Relaxed structures from a DFT study of C at the Σ19 (331)[1-10] symmetric tilt grain boundary in fcc Cu

They can include metastable forms and reference structures, such as a clean host or a free molecule. Learned potentials proposed many of the starting structures, and made any amorphous part.

A slab (CCu224), relaxed in r2SCAN with the first 40 atoms held:
225
Lattice="10.1135 0 0 5.0567 11.0209 0 0 0 35.09" pbc="T T F"
Cu 2.552 3.727 16.193
Cu 5.08 3.727 16.193
Cu 7.609 3.727 16.193
Cu 10.136 3.727 16.193
Cu 6.344 9.017 16.222
Cu 8.873 9.017 16.222
Cu 11.401 9.017 16.222
Cu 13.929 9.017 16.222
Cu 5.08 7.002 16.866
Cu 7.609 7.002 16.866
Cu 10.136 7.002 16.866
Cu 12.665 7.002 16.866
Cu 1.288 1.802 16.977
Cu 3.816 1.802 16.977
Cu 6.344 1.802 16.977
Cu 8.873 1.802 16.977
Cu 3.816 5.092 17.889
Cu 6.344 5.092 17.889
Cu 8.873 5.092 17.889
Cu 11.401 5.092 17.889
Cu 6.344 10.6 18.014
Cu 8.873 10.6 18.014
Cu 11.401 10.6 18.014
Cu 13.929 10.6 18.014
Cu 3.816 7.354 18.901
Cu 6.344 7.354 18.901
Cu 8.873 7.354 18.901
Cu 11.401 7.354 18.901
Cu 2.552 1.525 19.023
Cu 5.08 1.525 19.023
Cu 7.609 1.525 19.023
Cu 10.136 1.525 19.023
Cu 3.816 3.534 19.698
Cu 6.344 3.534 19.698
Cu 8.873 3.534 19.698
Cu 11.401 3.534 19.698
Cu 5.08 9.261 19.727
Cu 7.609 9.261 19.727
Cu 10.136 9.261 19.727
Cu 12.665 9.261 19.727
Cu 1.292 0.406 6.471
Cu 3.821 0.405 6.471
Cu 6.349 0.405 6.471
Cu 8.878 0.406 6.471
Cu 5.085 5.935 6.475
Cu 7.614 5.935 6.476
Cu 10.142 5.934 6.474
Cu 12.671 5.935 6.475
Cu 3.822 3.914 7.165
Cu 6.35 3.914 7.165
Cu 8.878 3.914 7.165
Cu 11.407 3.914 7.166
Cu 5.085 9.421 7.181
Cu 7.613 9.421 7.181
Cu 10.142 9.421 7.18
Cu 12.67 9.421 7.182
Cu 2.555 1.915 7.946
Cu 5.084 1.915 7.945
Cu 7.612 1.915 7.945
Cu 10.141 1.915 7.945
Cu 3.82 7.436 7.969
Cu 6.348 7.436 7.968
Cu 8.877 7.436 7.967
Cu 11.405 7.435 7.968
Cu 2.555 5.366 8.826
Cu 5.083 5.366 8.825
Cu 7.611 5.365 8.826
Cu 10.14 5.365 8.825
Cu 6.347 10.882 8.837
Cu 8.876 10.882 8.838
Cu 11.404 10.882 8.838
Cu 13.932 10.882 8.837
Cu 3.818 3.309 9.616
Cu 6.346 3.308 9.616
Cu 8.875 3.309 9.616
Cu 11.403 3.309 9.617
Cu 5.082 8.853 9.647
Cu 7.611 8.852 9.646
Cu 10.139 8.852 9.645
Cu 12.667 8.852 9.646
Cu 3.819 6.822 10.445
Cu 6.346 6.822 10.445
Cu 8.875 6.822 10.444
Cu 11.403 6.822 10.444
Cu 2.554 1.295 10.457
Cu 5.082 1.295 10.457
Cu 7.611 1.295 10.457
Cu 10.139 1.295 10.456
Cu 2.554 4.757 11.242
Cu 5.082 4.757 11.241
Cu 7.61 4.756 11.241
Cu 10.138 4.756 11.241
Cu 6.347 10.309 11.305
Cu 8.875 10.309 11.306
Cu 11.403 10.309 11.305
Cu 13.931 10.309 11.305
Cu 1.289 2.72 12.088
Cu 3.818 2.721 12.087
Cu 6.346 2.721 12.087
Cu 8.874 2.72 12.087
Cu 5.082 8.291 12.101
Cu 7.611 8.291 12.099
Cu 10.139 8.291 12.099
Cu 12.667 8.291 12.099
Cu 3.818 6.218 12.858
Cu 6.346 6.218 12.859
Cu 8.874 6.218 12.857
Cu 11.402 6.218 12.857
Cu 2.553 0.717 12.972
Cu 5.081 0.716 12.972
Cu 7.61 0.716 12.972
Cu 10.138 0.716 12.97
Cu 2.553 4.171 13.688
Cu 5.082 4.172 13.688
Cu 7.611 4.171 13.688
Cu 10.139 4.171 13.687
Cu 6.346 9.751 13.808
Cu 8.874 9.752 13.808
Cu 11.402 9.751 13.808
Cu 13.93 9.751 13.807
Cu 5.083 7.679 14.488
Cu 7.612 7.679 14.487
Cu 10.14 7.678 14.486
Cu 12.668 7.678 14.486
Cu 1.29 2.16 14.576
Cu 3.82 2.161 14.575
Cu 6.348 2.16 14.575
Cu 8.877 2.159 14.575
Cu 3.818 5.635 15.271
Cu 6.347 5.635 15.272
Cu 8.875 5.635 15.27
Cu 11.403 5.635 15.271
Cu 2.553 0.103 15.59
Cu 5.081 0.103 15.592
Cu 7.61 0.104 15.59
Cu 10.138 0.103 15.589
Cu 5.081 5.648 20.3
Cu 7.607 5.647 20.298
Cu 10.137 5.645 20.293
Cu 12.667 5.646 20.298
Cu 1.286 0.158 20.624
Cu 3.816 0.161 20.621
Cu 6.345 0.162 20.621
Cu 8.875 0.159 20.624
Cu 3.817 7.684 21.329
Cu 6.342 7.686 21.327
Cu 8.871 7.672 21.325
Cu 11.402 7.671 21.327
Cu 2.548 2.202 21.413
Cu 5.079 2.204 21.412
Cu 7.611 2.203 21.414
Cu 10.137 2.204 21.413
Cu 3.814 4.278 22.099
Cu 6.342 4.279 22.098
Cu 8.872 4.282 22.096
Cu 11.4 4.283 22.097
Cu 5.078 9.707 22.219
Cu 7.608 9.703 22.206
Cu 10.136 9.685 22.176
Cu 12.663 9.703 22.206
Cu 5.079 6.249 22.946
Cu 7.601 6.248 22.947
Cu 12.67 6.247 22.947
Cu 1.282 0.748 23.031
Cu 3.811 0.749 23.019
Cu 6.346 0.749 23.018
Cu 8.873 0.747 23.031
Cu 10.134 6.245 22.952
Cu 2.545 2.836 23.8
Cu 5.08 2.83 23.802
Cu 7.612 2.834 23.8
Cu 10.135 2.836 23.8
Cu 8.867 8.238 23.818
Cu 11.404 8.237 23.817
Cu 3.816 8.251 23.826
Cu 6.343 8.252 23.826
Cu 10.135 10.279 24.55
Cu 3.819 4.827 24.634
Cu 6.338 4.827 24.634
Cu 8.864 4.836 24.63
Cu 11.405 4.837 24.63
Cu 7.605 10.303 24.628
Cu 12.665 10.304 24.63
Cu 5.078 10.31 24.654
Cu 1.274 1.368 25.429
Cu 3.791 1.373 25.413
Cu 6.365 1.373 25.414
Cu 8.883 1.368 25.429
Cu 5.079 6.817 25.472
Cu 7.603 6.815 25.478
Cu 10.136 6.823 25.48
Cu 12.668 6.817 25.478
Cu 5.077 3.34 26.281
Cu 2.57 3.371 26.278
Cu 7.585 3.371 26.278
Cu 10.134 3.416 26.256
Cu 6.338 8.856 26.261
Cu 8.86 8.86 26.257
Cu 11.41 8.86 26.256
Cu 13.933 8.857 26.261
Cu 10.136 10.918 26.83
Cu 7.546 10.947 27.032
Cu 12.725 10.946 27.032
Cu 5.079 10.95 27.102
Cu 3.814 5.435 27.172
Cu 6.342 5.435 27.172
Cu 8.868 5.464 27.187
Cu 11.402 5.464 27.188
Cu 1.286 1.907 27.893
Cu 8.869 1.908 27.893
Cu 5.079 7.44 27.933
Cu 7.634 7.5 27.944
Cu 10.135 7.533 27.946
Cu 12.637 7.502 27.945
Cu 3.833 1.681 28.184
Cu 6.322 1.683 28.183
Cu 2.575 3.854 28.612
Cu 5.079 3.851 28.604
Cu 7.582 3.856 28.612
Cu 10.136 3.909 28.62
Cu 6.348 9.476 28.607
Cu 13.926 9.478 28.608
C 5.079 0.229 28.732
Cu 8.891 9.717 28.655
Cu 11.384 9.72 28.655

A slab (CCu224), relaxed in r2SCAN with the first 40 atoms held:
225
Lattice="10.1135 0 0 5.0567 11.0209 0 0 0 35.09" pbc="T T F"
Cu 2.552 3.727 16.193
Cu 5.08 3.727 16.193
Cu 7.609 3.727 16.193
Cu 10.136 3.727 16.193
Cu 6.344 9.017 16.222
Cu 8.873 9.017 16.222
Cu 11.401 9.017 16.222
Cu 13.929 9.017 16.222
Cu 5.08 7.002 16.866
Cu 7.609 7.002 16.866
Cu 10.136 7.002 16.866
Cu 12.665 7.002 16.866
Cu 1.288 1.802 16.977
Cu 3.816 1.802 16.977
Cu 6.344 1.802 16.977
Cu 8.873 1.802 16.977
Cu 3.816 5.092 17.889
Cu 6.344 5.092 17.889
Cu 8.873 5.092 17.889
Cu 11.401 5.092 17.889
Cu 6.344 10.6 18.014
Cu 8.873 10.6 18.014
Cu 11.401 10.6 18.014
Cu 13.929 10.6 18.014
Cu 3.816 7.354 18.901
Cu 6.344 7.354 18.901
Cu 8.873 7.354 18.901
Cu 11.401 7.354 18.901
Cu 2.552 1.525 19.023
Cu 5.08 1.525 19.023
Cu 7.609 1.525 19.023
Cu 10.136 1.525 19.023
Cu 3.816 3.534 19.698
Cu 6.344 3.534 19.698
Cu 8.873 3.534 19.698
Cu 11.401 3.534 19.698
Cu 5.08 9.261 19.727
Cu 7.609 9.261 19.727
Cu 10.136 9.261 19.727
Cu 12.665 9.261 19.727
Cu 1.546 0.456 6.29
Cu 8.609 0.45 6.288
Cu 3.891 0.398 6.455
Cu 6.265 0.395 6.455
Cu 5.078 6 6.48
Cu 7.608 5.97 6.466
Cu 10.135 5.963 6.465
Cu 12.662 5.97 6.467
Cu 5.076 9.262 7.074
Cu 12.613 9.38 7.148
Cu 3.823 3.958 7.154
Cu 6.335 3.958 7.155
Cu 8.859 3.956 7.16
Cu 11.412 3.956 7.159
Cu 7.655 9.383 7.15
Cu 10.134 9.385 7.177
C 10.134 0.121 7.284
Cu 5.078 1.947 7.944
Cu 7.56 1.949 7.922
Cu 2.596 1.95 7.922
Cu 10.135 1.968 7.879
Cu 3.795 7.415 8
Cu 6.359 7.416 7.999
Cu 8.873 7.42 7.991
Cu 11.394 7.419 7.992
Cu 2.548 5.36 8.834
Cu 5.077 5.368 8.836
Cu 7.606 5.361 8.833
Cu 10.134 5.356 8.826
Cu 6.349 10.88 8.826
Cu 8.87 10.884 8.824
Cu 11.398 10.883 8.824
Cu 13.919 10.879 8.825
Cu 3.812 3.319 9.621
Cu 6.343 3.319 9.621
Cu 8.872 3.303 9.606
Cu 11.396 3.303 9.606
Cu 5.077 8.837 9.648
Cu 7.609 8.859 9.647
Cu 10.133 8.856 9.647
Cu 12.659 8.858 9.647
Cu 2.553 1.294 10.446
Cu 5.078 1.3 10.443
Cu 7.604 1.293 10.447
Cu 11.396 6.818 10.45
Cu 10.135 1.3 10.467
Cu 3.81 6.819 10.458
Cu 6.347 6.819 10.459
Cu 8.874 6.818 10.45
Cu 2.547 4.756 11.247
Cu 7.61 4.756 11.248
Cu 10.136 4.751 11.244
Cu 5.078 4.755 11.251
Cu 6.346 10.312 11.303
Cu 8.871 10.316 11.297
Cu 11.4 10.316 11.297
Cu 13.925 10.311 11.302
Cu 1.29 2.719 12.083
Cu 3.816 2.717 12.086
Cu 6.342 2.718 12.085
Cu 8.869 2.72 12.084
Cu 5.078 8.296 12.097
Cu 7.61 8.292 12.101
Cu 10.136 8.298 12.096
Cu 12.661 8.292 12.1
Cu 3.815 6.219 12.866
Cu 6.343 6.219 12.866
Cu 8.873 6.219 12.861
Cu 11.398 6.219 12.861
Cu 2.552 0.717 12.972
Cu 5.08 0.717 12.96
Cu 7.608 0.717 12.973
Cu 10.136 0.716 12.97
Cu 2.553 4.168 13.689
Cu 5.081 4.17 13.692
Cu 7.608 4.169 13.689
Cu 10.137 4.168 13.688
Cu 6.346 9.753 13.808
Cu 8.871 9.755 13.803
Cu 11.403 9.754 13.804
Cu 13.929 9.752 13.808
Cu 5.083 7.681 14.486
Cu 7.611 7.68 14.488
Cu 10.139 7.682 14.486
Cu 12.667 7.681 14.488
Cu 1.289 2.158 14.575
Cu 3.82 2.157 14.575
Cu 6.345 2.156 14.575
Cu 8.875 2.158 14.576
Cu 3.817 5.636 15.274
Cu 6.346 5.635 15.275
Cu 8.874 5.635 15.271
Cu 11.403 5.636 15.27
Cu 2.553 0.102 15.596
Cu 5.081 0.102 15.586
Cu 7.609 0.102 15.595
Cu 10.138 0.102 15.591
Cu 5.08 5.649 20.299
Cu 7.608 5.649 20.299
Cu 10.137 5.649 20.295
Cu 12.665 5.649 20.299
Cu 1.288 0.157 20.625
Cu 3.817 0.157 20.624
Cu 6.345 0.157 20.624
Cu 8.873 0.157 20.625
Cu 3.813 7.695 21.319
Cu 6.341 7.695 21.319
Cu 8.87 7.695 21.319
Cu 11.399 7.695 21.319
Cu 2.55 2.192 21.416
Cu 5.079 2.192 21.415
Cu 7.607 2.192 21.416
Cu 10.135 2.192 21.415
Cu 3.813 4.269 22.095
Cu 6.341 4.269 22.095
Cu 8.87 4.27 22.094
Cu 11.398 4.27 22.094
Cu 5.077 9.71 22.215
Cu 7.606 9.71 22.215
Cu 10.134 9.71 22.216
Cu 12.663 9.71 22.215
Cu 5.077 6.258 22.92
Cu 7.605 6.258 22.921
Cu 10.134 6.258 22.919
Cu 12.662 6.257 22.921
Cu 1.285 0.734 23.042
Cu 3.814 0.733 23.041
Cu 6.342 0.733 23.041
Cu 8.87 0.734 23.042
Cu 2.55 2.804 23.804
Cu 5.079 2.804 23.804
Cu 7.607 2.804 23.804
Cu 10.135 2.804 23.803
Cu 3.814 8.259 23.814
Cu 6.342 8.259 23.814
Cu 8.871 8.259 23.814
Cu 11.399 8.26 23.814
Cu 3.814 4.83 24.587
Cu 6.341 4.83 24.587
Cu 8.87 4.831 24.586
Cu 11.398 4.83 24.587
Cu 5.078 10.301 24.664
Cu 7.606 10.301 24.665
Cu 10.134 10.301 24.665
Cu 12.662 10.301 24.665
Cu 5.078 6.824 25.436
Cu 7.606 6.824 25.436
Cu 10.135 6.824 25.435
Cu 12.663 6.824 25.436
Cu 1.286 1.327 25.458
Cu 3.814 1.327 25.458
Cu 6.343 1.327 25.458
Cu 8.871 1.327 25.458
Cu 2.549 3.383 26.228
Cu 5.078 3.383 26.229
Cu 7.606 3.383 26.228
Cu 10.134 3.383 26.228
Cu 6.342 8.856 26.263
Cu 8.87 8.856 26.263
Cu 11.399 8.856 26.263
Cu 13.927 8.856 26.263
Cu 3.814 5.426 27.103
Cu 6.342 5.426 27.103
Cu 8.87 5.426 27.103
Cu 11.399 5.426 27.103
Cu 5.079 10.936 27.14
Cu 7.607 10.937 27.141
Cu 10.136 10.937 27.141
Cu 12.664 10.937 27.141
Cu 1.286 1.923 27.894
Cu 3.814 1.923 27.895
Cu 6.342 1.923 27.895
Cu 8.871 1.923 27.894
Cu 5.078 7.402 27.911
Cu 7.607 7.402 27.911
Cu 10.135 7.402 27.91
Cu 12.663 7.402 27.911
Cu 2.55 3.932 28.594
Cu 5.079 3.932 28.594
Cu 7.607 3.932 28.594
Cu 10.135 3.932 28.594
Cu 6.344 9.417 28.613
Cu 8.873 9.417 28.613
Cu 11.401 9.417 28.613
Cu 13.929 9.417 28.613
